Relaxed surfaces of Ca2TiReO6 (P21/c)

Miller indices refer to the conventional cell with roughly a = 7.7 Å, b = 5.4 Å, c = 5.5 Å, beta = 90.0°. A slab's termination, or an adsorbate's site, needn't be the most stable one. Unless it was free, the lattice is the bulk crystal's, which may come from another functional.

A (011) slab (24 Ca, 72 O, 12 Re and 12 Ti atoms), relaxed in r2SCAN with the first 40 atoms held:
120
Lattice="7.7051 0 0 -0.0163 15.3993 0 0 0 25.2583" pbc="T T F"
O 5.945 0.307 11.44
O 5.944 3.511 11.368
O 4.229 5.799 11.362
O 5.937 8.006 11.44
O 5.936 11.211 11.368
O 4.221 13.499 11.362
O 0.554 1.885 11.531
O 0.546 9.585 11.531
Re 0.164 3.842 11.755
Re 4.016 3.842 11.755
Ti 0.159 7.692 11.755
Ti 4.012 7.692 11.755
Re 0.155 11.541 11.755
Re 4.008 11.541 11.755
Ti 0.151 15.391 11.755
Ti 4.004 15.391 11.755
O 7.478 5.799 11.979
O 7.47 13.498 11.979
O 3.803 1.884 12.149
O 2.088 4.173 12.142
O 2.087 7.377 12.07
O 3.795 9.584 12.149
O 2.08 11.872 12.142
O 2.079 15.077 12.07
Ca 1.915 1.858 13.534
Ca 5.835 1.858 13.465
Ca 1.907 9.558 13.534
Ca 5.827 9.558 13.465
O 7.6 0.304 13.686
O 7.524 3.509 13.691
O 4.445 4.171 13.671
O 4.369 7.375 13.675
O 7.591 8.004 13.686
O 7.516 11.208 13.691
O 4.437 11.871 13.671
O 4.361 15.075 13.675
Ca 2.349 5.822 13.828
Ca 2.34 13.521 13.828
Ca 6.134 5.822 13.897
Ca 6.125 13.521 13.897
O 0.168 5.797 7.633
O 0.16 13.496 7.633
O 2.07 0.106 7.709
O 2.064 3.725 7.663
O 2.062 7.805 7.709
O 2.056 11.425 7.663
O 4.153 1.882 7.776
O 4.144 9.582 7.776
Ti 3.952 0.017 8.04
Re 3.968 3.826 8.023
Re 0.18 3.866 7.976
Ti 0.183 7.583 7.997
Ti 3.943 7.717 8.04
Re 3.96 11.526 8.023
Re 0.171 11.566 7.976
Ti 0.175 15.283 7.997
O 0.049 1.892 8.166
O 5.911 3.938 8.193
O 3.903 5.8 8.2
O 5.917 7.599 8.214
O 0.041 9.592 8.166
O 5.903 11.638 8.193
O 3.895 13.5 8.2
O 5.908 15.299 8.214
Ca 1.949 1.835 9.511
Ca 1.941 9.535 9.511
Ca 5.861 1.84 9.555
Ca 5.853 9.54 9.555
O 0.497 4.225 9.824
Ca 6.035 5.834 9.778
O 0.444 7.382 9.829
O 0.489 11.924 9.824
Ca 6.026 13.533 9.778
O 0.436 15.082 9.829
O 3.666 0.278 9.856
O 3.499 3.556 9.858
Ca 2.248 5.835 9.908
O 3.658 7.977 9.856
O 3.491 11.256 9.858
Ca 2.24 13.535 9.908
O 2.161 0.327 15.332
O 2.158 3.475 15.293
O 0.485 5.779 15.294
O 2.153 8.027 15.332
O 2.15 11.175 15.293
O 0.477 13.479 15.294
O 4.49 1.879 15.368
O 4.482 9.579 15.368
Re 0.232 3.807 15.647
Re 4.083 3.831 15.624
Re 0.224 11.507 15.647
Re 4.075 11.531 15.624
Ti 0.262 0.015 15.673
Ti 0.254 7.715 15.673
Ti 4.09 7.668 15.666
Ti 4.082 15.367 15.666
O 3.693 5.783 15.815
O 3.684 13.483 15.815
O 6.021 7.346 15.92
O 6.013 15.046 15.92
O 6.007 4.14 16.024
O 5.999 11.839 16.024
O 7.692 1.875 16.091
O 7.683 9.574 16.091
Ca 2.145 1.897 17.255
Ca 5.662 1.923 17.286
Ca 2.137 9.597 17.255
Ca 5.654 9.622 17.286
O 3.881 0.306 17.513
Ca 2.195 5.733 17.477
Ca 6.535 5.788 17.491
O 0.542 7.331 17.54
O 3.873 8.005 17.513
Ca 2.187 13.432 17.477
Ca 6.527 13.487 17.491
O 0.534 15.031 17.54
O 3.82 3.502 17.579
O 0.541 4.176 17.6
O 3.812 11.202 17.579
O 0.532 11.876 17.6
